Relaxed structures from a DFT study of an adlayer of CH3CH(CH3)O on N/Ti-terminated TiN(100)

They can include metastable forms and reference structures, such as a clean host or a free molecule. Learned potentials proposed many of the starting structures, and made any amorphous part.

A slab (C18H42N48O6Ti48), relaxed in rev-vdW-DF2 with the first 48 atoms held:
162
Lattice="10.7848 0 0 -4.148 9.9552 0 0 0 25" pbc="T T F"
N 0.01 0 6
Ti 2.084 0.415 6
N 4.158 0.83 6
Ti 6.232 1.244 6
N 8.306 1.659 6
Ti -0.405 2.074 6
N 1.669 2.489 6
Ti 3.743 2.904 6
N 5.817 3.318 6
Ti 7.891 3.733 6
N -0.82 4.148 6
Ti 1.254 4.563 6
N 3.328 4.978 6
Ti 5.402 5.392 6
N 7.476 5.807 6
Ti -1.234 6.222 6
N 0.84 6.637 6
Ti 2.914 7.052 6
N 4.988 7.466 6
Ti 7.062 7.881 6
N -1.649 8.296 6
Ti 0.425 8.711 6
N 2.499 9.126 6
Ti 4.573 9.54 6
Ti 0.01 0 8.115
N 2.084 0.415 8.115
Ti 4.158 0.83 8.115
N 6.232 1.244 8.115
Ti 8.306 1.659 8.115
N -0.405 2.074 8.115
Ti 1.669 2.489 8.115
N 3.743 2.904 8.115
Ti 5.817 3.318 8.115
N 7.891 3.733 8.115
Ti -0.82 4.148 8.115
N 1.254 4.563 8.115
Ti 3.328 4.978 8.115
N 5.402 5.392 8.115
Ti 7.476 5.807 8.115
N -1.234 6.222 8.115
Ti 0.84 6.637 8.115
N 2.914 7.052 8.115
Ti 4.988 7.466 8.115
N 7.062 7.881 8.115
Ti -1.649 8.296 8.115
N 0.425 8.711 8.115
Ti 2.499 9.126 8.115
N 4.573 9.54 8.115
Ti 2.068 0.46 10.223
N 4.159 0.829 10.236
Ti 6.249 1.28 10.222
Ti -0.409 2.073 10.22
Ti 3.731 2.909 10.234
Ti 7.86 3.729 10.214
N -0.825 4.147 10.244
Ti 1.261 4.56 10.221
N 3.334 4.979 10.246
Ti 5.427 5.386 10.227
Ti -1.234 6.22 10.213
Ti 2.922 7.048 10.22
Ti 7.036 7.849 10.208
N -1.655 8.305 10.24
Ti 0.439 8.686 10.218
N 2.499 9.132 10.226
Ti 4.571 9.538 10.223
N -4.14 9.95 10.236
N 8.306 1.659 10.269
N 1.662 2.497 10.272
N 5.807 3.32 10.275
N 7.48 5.803 10.273
N 0.842 6.634 10.265
N 4.988 7.46 10.268
Ti 0.004 0.004 12.229
Ti 4.129 0.848 12.224
Ti -0.812 4.155 12.212
Ti 3.312 4.978 12.237
Ti -1.648 8.294 12.206
Ti 2.51 9.109 12.215
N 6.231 1.235 12.313
N -0.407 2.081 12.31
N 3.707 2.904 12.323
N 7.899 3.724 12.3
N 5.409 5.377 12.319
N -1.216 6.233 12.303
N 2.918 7.053 12.297
N 7.074 7.895 12.308
N 0.413 8.73 12.322
N 4.575 9.52 12.307
N 2.076 0.416 12.356
N 1.246 4.575 12.354
Ti 8.296 1.659 12.548
Ti 7.499 5.797 12.543
Ti 0.839 6.668 12.543
Ti 5.01 7.452 12.541
Ti 5.819 3.32 12.562
Ti 1.635 2.498 12.653
H 4.746 0.569 14.347
H 2.158 9.55 14.302
O 8.409 1.587 14.375
O 5.715 3.211 14.39
O 7.73 5.804 14.351
O 0.913 6.882 14.392
O 5.011 7.336 14.375
H 0.249 0.414 14.474
O 1.531 2.507 14.485
H 3.945 4.687 14.592
H -1.954 8.32 14.703
H 3.552 1.82 14.818
H 2.839 6.092 14.917
H 3.144 8.167 14.893
H 5.445 9.321 14.88
H -1.147 6.033 15.046
C 4.454 1.29 15.129
H 0.123 8.605 15.135
C 2.266 8.787 15.097
C 10.213 0.212 15.194
H -0.767 2.343 15.343
C 3.709 5.527 15.273
C 1 7.959 15.307
C 9.367 1.458 15.406
H 6.547 1.678 15.409
C 5.605 2.247 15.416
H 0.92 4.922 15.427
H 5.833 5.775 15.389
C -2.184 6.242 15.369
C 4.934 6.409 15.447
C -2.362 7.745 15.556
H 7.354 7.972 15.61
C 1.774 2.959 15.81
H 2.81 3.32 15.817
H 4.218 0.676 16.011
H 2.479 9.399 15.985
H 6.582 9.883 16.119
C 0.877 4.129 16.183
H 3.438 5.074 16.234
H -0.167 3.814 16.315
H 8.333 4.395 16.447
H 2.094 0.899 16.484
H -1.86 8.113 16.464
C 8.317 5.472 16.657
C 8.698 1.431 16.781
C 5.455 2.903 16.789
C 4.918 7.125 16.802
C 0.943 7.47 16.758
H 8.088 0.524 16.906
C 1.688 1.845 16.861
H 8.059 2.309 16.931
H 4.466 3.362 16.925
H 6.215 3.682 16.924
H 0.078 6.818 16.923
H 4.022 7.748 16.927
H 5.798 7.768 16.931
H 1.85 6.912 17.028
H 1.213 4.551 17.145
H 7.332 5.736 17.069
H 0.658 1.677 17.194
H -1.708 5.69 17.423
H 0.858 8.336 17.433
H 9.459 1.428 17.575
H 5.587 2.146 17.579
H 4.925 6.375 17.608
H 2.277 2.145 17.742

A slab (C18H42N48O6Ti48), relaxed in rev-vdW-DF2 with the first 48 atoms held:
162
Lattice="10.7848 0 0 -4.148 9.9552 0 0 0 25" pbc="T T F"
N 0.01 0 6
Ti 2.084 0.415 6
N 4.158 0.83 6
Ti 6.232 1.244 6
N 8.306 1.659 6
Ti -0.405 2.074 6
N 1.669 2.489 6
Ti 3.743 2.904 6
N 5.817 3.318 6
Ti 7.891 3.733 6
N -0.82 4.148 6
Ti 1.254 4.563 6
N 3.328 4.978 6
Ti 5.402 5.392 6
N 7.476 5.807 6
Ti -1.234 6.222 6
N 0.84 6.637 6
Ti 2.914 7.052 6
N 4.988 7.466 6
Ti 7.062 7.881 6
N -1.649 8.296 6
Ti 0.425 8.711 6
N 2.499 9.126 6
Ti 4.573 9.54 6
Ti 0.01 0 8.115
N 2.084 0.415 8.115
Ti 4.158 0.83 8.115
N 6.232 1.244 8.115
Ti 8.306 1.659 8.115
N -0.405 2.074 8.115
Ti 1.669 2.489 8.115
N 3.743 2.904 8.115
Ti 5.817 3.318 8.115
N 7.891 3.733 8.115
Ti -0.82 4.148 8.115
N 1.254 4.563 8.115
Ti 3.328 4.978 8.115
N 5.402 5.392 8.115
Ti 7.476 5.807 8.115
N -1.234 6.222 8.115
Ti 0.84 6.637 8.115
N 2.914 7.052 8.115
Ti 4.988 7.466 8.115
N 7.062 7.881 8.115
Ti -1.649 8.296 8.115
N 0.425 8.711 8.115
Ti 2.499 9.126 8.115
N 4.573 9.54 8.115
Ti 2.089 0.417 10.213
Ti 6.244 1.218 10.232
Ti -0.431 2.034 10.211
N 1.665 2.487 10.239
Ti 3.752 2.896 10.223
N 5.816 3.312 10.244
Ti 7.881 3.731 10.221
N -0.816 4.144 10.238
Ti 1.294 4.563 10.208
Ti 5.403 5.399 10.226
Ti -1.283 6.216 10.209
N 0.836 6.643 10.238
Ti 2.932 7.059 10.226
N 4.987 7.474 10.236
Ti 7.042 7.882 10.22
N -1.647 8.296 10.233
Ti 0.454 8.758 10.208
Ti 4.567 9.563 10.236
N 4.162 0.835 10.271
N 8.302 1.663 10.28
N 3.333 4.976 10.271
N 7.466 5.807 10.264
N 2.508 9.125 10.28
N -4.136 9.951 10.266
Ti 1.669 2.493 12.213
Ti 5.81 3.318 12.226
Ti -0.828 4.166 12.203
Ti 0.853 6.634 12.197
Ti 4.992 7.457 12.247
Ti -1.657 8.284 12.2
N 2.085 0.41 12.286
N 6.223 1.242 12.332
N -0.388 2.083 12.325
N 3.737 2.901 12.329
N 7.888 3.75 12.305
N 1.236 4.562 12.342
N 5.405 5.386 12.327
N -1.232 6.228 12.336
N 2.904 7.036 12.301
N 7.071 7.875 12.314
N 0.42 8.7 12.316
N 4.595 9.558 12.3
Ti 2.512 9.14 12.549
Ti 0.032 0.003 12.565
Ti 4.132 0.809 12.592
Ti 8.328 1.685 12.582
Ti 3.309 4.964 12.593
Ti 7.47 5.807 12.598
H 4.617 6.765 14.264
O 3.946 0.731 14.406
O 8.289 1.928 14.4
O 3.315 4.953 14.412
O 7.48 5.831 14.446
O 2.695 8.992 14.374
O -4.023 9.891 14.397
H 5.211 8.512 14.494
H 5.555 2.768 14.556
H -0.569 5.778 14.674
H -0.37 7.973 14.705
H 0.009 2.621 14.915
C 4.653 7.662 14.91
H 7.678 3.744 15.103
H 6.056 1.2 15.214
H 1.581 1.857 15.289
H 2.598 7.197 15.336
H -2.348 7.402 15.319
C 3.248 8.092 15.317
H -1.825 9.864 15.291
C 6.133 2.281 15.364
C 7.59 2.682 15.384
C 3.402 0.009 15.497
H 3.332 3.269 15.537
C -2.511 6.325 15.512
C -0.156 0.595 15.619
H 9.544 0.769 15.632
C 0.533 1.951 15.612
H -1.348 4.508 15.649
C -1.175 5.588 15.57
C -0.134 8.58 15.589
H 0.95 8.668 15.639
C 3.268 4.362 15.694
H 1.108 4.461 15.735
H 5.236 7.31 15.765
H 5.376 4.812 15.979
H 5.634 2.562 16.297
C 1.954 4.709 16.379
H -0.593 5.897 16.448
H -0.507 8.063 16.483
H 0.526 2.407 16.611
C 4.444 4.811 16.555
H 1.916 5.785 16.61
C 3.279 8.717 16.713
H 4.021 9.523 16.746
C 3.607 0.733 16.832
H 3.233 1.764 16.809
C 8.152 2.486 16.795
C -3.958 9.7 16.841
H 9.213 2.753 16.872
H 4.271 5.822 16.948
C 7.58 6.196 16.868
H 6.603 6.687 16.88
H 6.226 8.785 16.858
H -2.903 9.411 16.882
H 2.305 9.133 17.003
H 4.672 0.753 17.101
H 8.02 1.452 17.137
H 7.443 5.143 17.143
H 1.855 4.156 17.327
H 4.557 4.136 17.42
H 7.594 3.131 17.49
H 3.563 7.96 17.461
H 3.07 0.197 17.628
H -2.58 6.672 17.641
H -0.044 0.316 17.755

A slab (C18H42N48O6Ti48), relaxed in rev-vdW-DF2 with the first 48 atoms held:
162
Lattice="10.7848 0 0 -4.148 9.9552 0 0 0 25" pbc="T T F"
N 0.01 0 6
Ti 2.084 0.415 6
N 4.158 0.83 6
Ti 6.232 1.244 6
N 8.306 1.659 6
Ti -0.405 2.074 6
N 1.669 2.489 6
Ti 3.743 2.904 6
N 5.817 3.318 6
Ti 7.891 3.733 6
N -0.82 4.148 6
Ti 1.254 4.563 6
N 3.328 4.978 6
Ti 5.402 5.392 6
N 7.476 5.807 6
Ti -1.234 6.222 6
N 0.84 6.637 6
Ti 2.914 7.052 6
N 4.988 7.466 6
Ti 7.062 7.881 6
N -1.649 8.296 6
Ti 0.425 8.711 6
N 2.499 9.126 6
Ti 4.573 9.54 6
Ti 0.01 0 8.115
N 2.084 0.415 8.115
Ti 4.158 0.83 8.115
N 6.232 1.244 8.115
Ti 8.306 1.659 8.115
N -0.405 2.074 8.115
Ti 1.669 2.489 8.115
N 3.743 2.904 8.115
Ti 5.817 3.318 8.115
N 7.891 3.733 8.115
Ti -0.82 4.148 8.115
N 1.254 4.563 8.115
Ti 3.328 4.978 8.115
N 5.402 5.392 8.115
Ti 7.476 5.807 8.115
N -1.234 6.222 8.115
Ti 0.84 6.637 8.115
N 2.914 7.052 8.115
Ti 4.988 7.466 8.115
N 7.062 7.881 8.115
Ti -1.649 8.296 8.115
N 0.425 8.711 8.115
Ti 2.499 9.126 8.115
N 4.573 9.54 8.115
N 0.011 0.001 10.235
Ti 2.077 0.424 10.227
N 4.162 0.828 10.238
Ti 6.252 1.28 10.224
Ti -0.397 2.062 10.223
Ti 3.729 2.911 10.232
Ti 7.867 3.684 10.207
N -0.823 4.151 10.245
Ti 1.268 4.566 10.229
N 3.327 4.977 10.238
Ti 5.388 5.378 10.216
N 7.483 5.802 10.24
Ti -1.196 6.26 10.204
Ti 2.906 7.041 10.22
Ti 7.07 7.899 10.212
Ti 0.401 8.678 10.223
N 2.495 9.129 10.233
Ti 4.581 9.548 10.22
N 8.313 1.653 10.274
N 1.664 2.494 10.265
N 5.809 3.318 10.272
N 0.846 6.634 10.275
N 4.99 7.464 10.26
N -1.651 8.302 10.268
Ti 4.129 0.85 12.226
Ti -0.817 4.155 12.212
Ti 3.327 4.978 12.24
Ti 7.474 5.804 12.195
Ti 2.52 9.115 12.215
Ti -4.128 9.951 12.238
N 2.079 0.443 12.321
N 6.237 1.231 12.313
N -0.395 2.084 12.316
N 3.708 2.902 12.321
N 7.895 3.744 12.314
N 5.417 5.379 12.314
N -1.237 6.204 12.325
N 2.924 7.056 12.296
N 7.067 7.867 12.289
N 0.425 8.727 12.32
N 4.577 9.525 12.323
N 1.247 4.57 12.354
Ti 5.825 3.308 12.537
Ti 4.999 7.455 12.519
Ti -1.643 8.288 12.52
Ti 8.316 1.656 12.559
Ti 0.847 6.658 12.579
Ti 1.636 2.505 12.672
H 4.772 0.487 14.304
O -1.798 8.292 14.347
H 2.198 9.504 14.335
O 8.434 1.71 14.383
O 5.697 3.186 14.381
O 0.97 6.857 14.41
O 5.04 7.327 14.357
H 6.246 9.274 14.408
O 1.544 2.509 14.511
H 4.003 4.633 14.502
H 3.541 1.722 14.744
H -1.493 4.484 14.773
H 1.003 0.388 14.897
H 2.92 6.049 14.883
H 3.223 8.163 14.942
C 4.453 1.216 15.068
H 7.34 7.33 15.067
C 2.328 8.758 15.143
H 7.623 3.98 15.163
C 3.791 5.463 15.2
H 0.175 8.515 15.25
C -3.741 9.459 15.151
H -0.628 2.303 15.263
H 5.925 5.715 15.271
C -2.843 8.23 15.293
H 6.528 1.625 15.371
C 5.583 2.191 15.381
C 9.073 2.39 15.449
C 5.015 6.345 15.372
C 1.081 7.902 15.37
C 8.675 3.877 15.461
H 0.982 4.9 15.469
C 1.869 2.938 15.833
H 2.924 3.23 15.792
H 4.214 0.596 15.943
H 2.533 9.387 16.024
H 6.495 9.672 16.077
H 3.539 4.992 16.156
C 1.066 4.152 16.266
H 8.807 4.319 16.461
H 2.301 0.945 16.641
H 0.066 3.867 16.605
H 8.905 0.62 16.699
C -2.249 8.064 16.692
C 8.756 1.706 16.782
C 5.422 2.815 16.772
C 5.025 6.989 16.761
H -1.75 7.089 16.768
C 1.097 7.359 16.8
C 1.743 1.848 16.897
H 4.441 3.286 16.91
H 6.194 3.577 16.948
H 4.097 7.546 16.947
H 5.864 7.681 16.873
H -1.506 8.847 16.901
H 0.266 6.667 16.97
H 2.035 6.837 17.028
H 0.697 1.572 17.075
H 7.724 1.888 17.102
H 1.573 4.618 17.124
H 5.524 2.034 17.543
H 5.118 6.207 17.531
H -3.025 8.115 17.469
H 0.994 8.199 17.506
H 9.418 2.091 17.573
H 2.151 2.248 17.84

A slab (C21H49N48O7Ti48), relaxed in rev-vdW-DF2 with the first 48 atoms held:
173
Lattice="10.7848 0 0 -4.148 9.9552 0 0 0 25" pbc="T T F"
N 0.01 0 6
Ti 2.084 0.415 6
N 4.158 0.83 6
Ti 6.232 1.244 6
N 8.306 1.659 6
Ti -0.405 2.074 6
N 1.669 2.489 6
Ti 3.743 2.904 6
N 5.817 3.318 6
Ti 7.891 3.733 6
N -0.82 4.148 6
Ti 1.254 4.563 6
N 3.328 4.978 6
Ti 5.402 5.392 6
N 7.476 5.807 6
Ti -1.234 6.222 6
N 0.84 6.637 6
Ti 2.914 7.052 6
N 4.988 7.466 6
Ti 7.062 7.881 6
N -1.649 8.296 6
Ti 0.425 8.711 6
N 2.499 9.126 6
Ti 4.573 9.54 6
Ti 0.01 0 8.115
N 2.084 0.415 8.115
Ti 4.158 0.83 8.115
N 6.232 1.244 8.115
Ti 8.306 1.659 8.115
N -0.405 2.074 8.115
Ti 1.669 2.489 8.115
N 3.743 2.904 8.115
Ti 5.817 3.318 8.115
N 7.891 3.733 8.115
Ti -0.82 4.148 8.115
N 1.254 4.563 8.115
Ti 3.328 4.978 8.115
N 5.402 5.392 8.115
Ti 7.476 5.807 8.115
N -1.234 6.222 8.115
Ti 0.84 6.637 8.115
N 2.914 7.052 8.115
Ti 4.988 7.466 8.115
N 7.062 7.881 8.115
Ti -1.649 8.296 8.115
N 0.425 8.711 8.115
Ti 2.499 9.126 8.115
N 4.573 9.54 8.115
N 0.013 -0.001 10.233
Ti 2.072 0.445 10.224
N 4.161 0.833 10.232
Ti 6.259 1.281 10.224
Ti -0.412 2.075 10.233
Ti 3.725 2.916 10.237
Ti 7.867 3.709 10.23
N -0.83 4.148 10.236
Ti 1.252 4.557 10.227
N 3.333 4.981 10.239
Ti 5.427 5.386 10.224
Ti -1.235 6.232 10.218
Ti 2.922 7.042 10.216
Ti 7.072 7.868 10.216
Ti 0.404 8.68 10.211
N 2.497 9.128 10.223
Ti 4.585 9.547 10.221
N 8.309 1.652 10.276
N 1.659 2.499 10.265
N 5.807 3.319 10.278
N 7.482 5.8 10.273
N 0.842 6.632 10.264
N 4.995 7.465 10.262
N -1.651 8.303 10.261
Ti 0.041 0.021 12.233
Ti 4.116 0.86 12.215
Ti -0.836 4.132 12.237
Ti 3.331 4.989 12.239
Ti 2.508 9.099 12.202
N 2.085 0.466 12.307
N 6.236 1.225 12.315
N -0.41 2.072 12.348
N 3.7 2.91 12.329
N 7.878 3.689 12.293
N 1.25 4.574 12.335
N 5.413 5.382 12.315
N -1.211 6.22 12.27
N 2.926 7.058 12.288
N 7.068 7.891 12.277
N 0.429 8.725 12.296
N 4.579 9.523 12.317
Ti 7.479 5.812 12.497
Ti 0.842 6.65 12.534
Ti 5.014 7.476 12.535
Ti -1.626 8.284 12.479
Ti 5.835 3.297 12.567
Ti 8.294 1.586 12.664
Ti 1.625 2.564 12.714
H 2.031 9.448 14.194
H 4.692 0.498 14.271
H 8.869 3.613 14.322
H -0.367 4.63 14.271
O 7.718 5.754 14.307
O -1.703 8.334 14.309
O 5.693 3.163 14.414
H 3.985 4.641 14.368
O 0.926 6.793 14.388
O 5.052 7.372 14.379
H 6.449 9.463 14.353
O 8.302 1.424 14.502
H 1.303 0.559 14.568
O 1.463 2.698 14.564
H 3.445 1.739 14.68
C -1.257 4.31 14.849
H 2.893 6.063 14.758
H 3.142 8.208 14.904
C 4.345 1.224 15.025
C 2.206 8.758 15.039
C -3.474 9.736 14.997
C 3.756 5.465 15.072
H 5.878 5.686 15.177
H -1.365 6.4 15.22
H 0.092 8.448 15.194
C -2.05 5.539 15.265
C 4.986 6.309 15.326
H 7.443 7.639 15.298
C 1.014 7.867 15.318
C -2.667 8.509 15.321
C 5.469 2.181 15.407
H 6.393 1.588 15.467
H 9.969 1.659 15.6
H -0.833 3.756 15.678
H 1.144 5.107 15.718
H 4.927 9.127 15.725
C 8.927 1.36 15.787
H 2.943 3.206 15.806
H 0.234 0.184 15.898
H 4.076 0.594 15.881
C 1.867 3.046 15.894
H 2.328 9.459 15.869
H 3.487 4.962 15.999
H 7.875 3.168 16.288
C 4.74 9.936 16.433
C 1.279 4.328 16.471
H 2.131 1.028 16.697
H 7.283 4.774 16.702
C 8.122 5.472 16.667
C -2.013 8.588 16.704
C 8.325 2.327 16.8
C 5.217 2.781 16.798
C 4.991 6.813 16.771
C 1.092 7.404 16.776
H -1.261 9.382 16.763
H 4.24 3.263 16.895
H 3.778 9.766 16.928
C 1.664 1.972 16.955
H 0.331 4.15 16.997
H 7.725 6.441 16.969
H 0.292 6.698 17.028
H 2.055 6.93 17.006
H 4.075 7.365 17.023
H 5.849 7.466 16.971
H -1.505 7.658 16.961
H 5.974 3.525 17.058
H 0.598 1.804 17.169
H 1.978 4.697 17.237
H 5.497 9.898 17.234
H 7.561 1.842 17.419
H -1.912 5.163 17.411
H 5.062 5.946 17.447
H 0.983 8.285 17.43
H 9.106 2.702 17.48
H -2.777 8.784 17.474
H 5.261 1.976 17.55
H 2.128 2.336 17.886

A slab (C21H49N48O7Ti48), relaxed in rev-vdW-DF2 with the first 48 atoms held:
173
Lattice="10.7848 0 0 -4.148 9.9552 0 0 0 25" pbc="T T F"
N 0.01 0 6
Ti 2.084 0.415 6
N 4.158 0.83 6
Ti 6.232 1.244 6
N 8.306 1.659 6
Ti -0.405 2.074 6
N 1.669 2.489 6
Ti 3.743 2.904 6
N 5.817 3.318 6
Ti 7.891 3.733 6
N -0.82 4.148 6
Ti 1.254 4.563 6
N 3.328 4.978 6
Ti 5.402 5.392 6
N 7.476 5.807 6
Ti -1.234 6.222 6
N 0.84 6.637 6
Ti 2.914 7.052 6
N 4.988 7.466 6
Ti 7.062 7.881 6
N -1.649 8.296 6
Ti 0.425 8.711 6
N 2.499 9.126 6
Ti 4.573 9.54 6
Ti 0.01 0 8.115
N 2.084 0.415 8.115
Ti 4.158 0.83 8.115
N 6.232 1.244 8.115
Ti 8.306 1.659 8.115
N -0.405 2.074 8.115
Ti 1.669 2.489 8.115
N 3.743 2.904 8.115
Ti 5.817 3.318 8.115
N 7.891 3.733 8.115
Ti -0.82 4.148 8.115
N 1.254 4.563 8.115
Ti 3.328 4.978 8.115
N 5.402 5.392 8.115
Ti 7.476 5.807 8.115
N -1.234 6.222 8.115
Ti 0.84 6.637 8.115
N 2.914 7.052 8.115
Ti 4.988 7.466 8.115
N 7.062 7.881 8.115
Ti -1.649 8.296 8.115
N 0.425 8.711 8.115
Ti 2.499 9.126 8.115
N 4.573 9.54 8.115
Ti 2.08 0.452 10.225
N 4.163 0.839 10.236
Ti 6.26 1.24 10.236
Ti -0.397 2.08 10.232
Ti 3.724 2.894 10.235
Ti 7.877 3.715 10.223
N -0.825 4.153 10.223
Ti 1.261 4.513 10.221
N 3.332 4.983 10.237
Ti 5.426 5.391 10.222
Ti -1.268 6.236 10.196
N 0.845 6.635 10.226
Ti 2.947 7.092 10.214
Ti 7.058 7.864 10.215
Ti 0.427 8.734 10.209
Ti 4.548 9.544 10.232
N 8.314 1.655 10.282
N 1.664 2.49 10.254
N 5.811 3.311 10.277
N 7.476 5.801 10.27
N 4.994 7.469 10.274
N -1.654 8.309 10.252
N 2.499 9.132 10.277
N -4.142 9.954 10.252
Ti 0.042 0.014 12.234
Ti 4.116 0.847 12.24
Ti -0.804 4.152 12.223
Ti 3.322 4.954 12.226
N -1.208 6.235 12.249
Ti 0.836 6.665 12.196
N 2.069 0.464 12.338
N 6.241 1.223 12.313
N -0.377 2.08 12.337
N 3.69 2.909 12.325
N 7.896 3.708 12.28
N 1.254 4.567 12.349
N 5.4 5.367 12.296
N 2.905 7.047 12.288
N 7.072 7.886 12.294
N 0.407 8.715 12.269
N 4.585 9.534 12.352
Ti 5.839 3.303 12.521
Ti 7.488 5.803 12.482
Ti 4.997 7.46 12.531
Ti -1.638 8.291 12.48
Ti 8.315 1.649 12.613
Ti 2.482 9.113 12.567
Ti 1.623 2.543 12.796
H -1.082 3.496 14.228
H 4.762 0.337 14.32
H -0.74 5.317 14.292
O 7.661 5.619 14.299
H 3.103 5.83 14.319
H 1.334 6.202 14.304
O -1.594 8.309 14.312
O 8.443 1.717 14.441
O 5.729 3.096 14.351
O 5.035 7.258 14.361
O 2.259 8.949 14.397
H 3.567 1.722 14.513
H 0.117 7.573 14.479
H 6.547 9.06 14.531
H 4.099 4.33 14.594
O 1.503 2.652 14.666
C -1.131 4.434 14.811
H 1.175 0.343 14.919
C 0.937 7.014 14.943
C 4.4 1.164 14.957
C 3.781 5.299 15.003
H 5.891 5.59 15.131
H 7.635 3.794 15.17
C 8.223 4.72 15.237
H 4.589 9.132 15.208
H 6.479 1.48 15.318
C 5.561 2.086 15.327
C 4.987 6.188 15.293
C -3.466 9.378 15.251
H 10.197 1.314 15.364
H -3.007 7.314 15.362
C 2.029 7.969 15.397
C -2.466 8.266 15.417
H 2.972 7.426 15.502
C 9.129 1.293 15.617
H -0.461 4.242 15.641
H 3.998 0.649 15.833
H 0.478 6.497 15.791
H 3.044 3.053 15.899
H 3.205 5.118 15.909
C 1.973 2.876 16.011
C 4.468 9.881 15.991
H 7.552 0.056 16.178
H 1.3 4.969 16.155
H -3.981 9.566 16.194
H 2.23 0.789 16.578
C 5.418 2.7 16.724
C 8.149 5.26 16.68
C 5.001 6.676 16.745
C -1.719 8.313 16.748
H 9.363 3.139 16.814
C 1.408 4.082 16.772
H 7.351 5.995 16.791
H -1.025 7.474 16.841
C 1.677 8.513 16.796
H 0.907 9.288 16.755
C 8.923 2.149 16.868
H 4.481 3.253 16.862
H 6.234 3.406 16.914
H 5.836 7.369 16.92
H -1.13 9.223 16.88
H 4.934 9.522 16.921
C 1.804 1.704 16.967
H -1.695 5.73 16.989
H 4.074 7.186 17.039
H 7.859 2.235 17.116
H 0.75 1.527 17.212
H 0.451 3.85 17.26
H 2.543 8.916 17.329
H 7.946 4.455 17.395
H 5.13 5.806 17.409
H 1.286 7.685 17.407
H 5.458 1.907 17.488
H 2.119 4.318 17.582
H -2.438 8.251 17.58
H 9.405 1.625 17.708
H 2.33 1.956 17.902
